Relaxed crystal structures

TiTa2Os2 (I4/mmm), relaxed in PBE:
{"group": "I4/mmm", "cell": {"a": 3.139, "c": 16.331}, "sites": [["Ti", "2a", 0, 0, 0], ["Os", "4e", 0, 0, 0.4052], ["Ta", "4e", 0, 0, 0.1935]]}

TiW4 (R-3m), relaxed in PBE:
{"group": "R-3m", "cell": {"a": 4.483, "c": 13.814}, "sites": [["Ti", "3a", 0, 0, 0], ["W", "6c", 0, 0, 0.2035], ["W", "6c", 0, 0, 0.4012]]}

TiW4 (I4/mmm), relaxed in PBE:
{"group": "I4/mmm", "cell": {"a": 3.176, "c": 15.926}, "sites": [["Ti", "2a", 0, 0, 0], ["W", "4e", 0, 0, 0.398], ["W", "4e", 0, 0, 0.1986]]}

TiTa2Os2 (R-3m), relaxed in PBE:
{"group": "R-3m", "cell": {"a": 4.462, "c": 14.001}, "sites": [["Ti", "3a", 0, 0, 0], ["Ta", "6c", 0, 0, 0.2047], ["Os", "6c", 0, 0, 0.3974]]}

TiTa2Os2 (R-3m), relaxed in PBE:
{"group": "R-3m", "cell": {"a": 4.482, "c": 27.584}, "sites": [["Ta", "3a", 0, 0, 0], ["Os", "6c", 0, 0, 0.0976], ["Ta", "6c", 0, 0, 0.2014], ["Os", "6c", 0, 0, 0.3012], ["Ti", "6c", 0, 0, 0.3995], ["Ta", "3b", 0, 0, 0.5]]}

Ti2Ta3WOs4 (R-3m), relaxed in PBE:
{"group": "R-3m", "cell": {"a": 4.471, "c": 27.43}, "sites": [["Ta", "3a", 0, 0, 0], ["Os", "6c", 0, 0, 0.0982], ["Ta", "6c", 0, 0, 0.2005], ["Os", "6c", 0, 0, 0.3008], ["Ti", "6c", 0, 0, 0.4004], ["W", "3b", 0, 0, 0.5]]}

Ti2Ta3WOs4 (Cmmm), relaxed in PBE:
{"group": "Cmmm", "cell": {"a": 22.337, "b": 4.476, "c": 3.164}, "sites": [["W", "2a", 0, 0, 0], ["Os", "4g", 0.2018, 0, 0], ["Os", "4g", 0.3966, 0, 0], ["Ta", "2c", 0.5, 0, 0.5], ["Ta", "4h", 0.1019, 0, 0.5], ["Ti", "4h", 0.298, 0, 0.5]]}
